Relaxed crystal structures

MnPt3Si (P4/nmm), relaxed in r2SCAN:
{"group": "P4/nmm", "origin": 2, "cell": {"a": 3.968, "c": 9.629}, "sites": [["Mn", "2c", 0.25, 0.25, -0.0055], ["Pt", "4f", 0.75, 0.25, 0.1964], ["Pt", "2b", 0.75, 0.25, 0.5], ["Si", "2c", 0.25, 0.25, 0.3472]]}
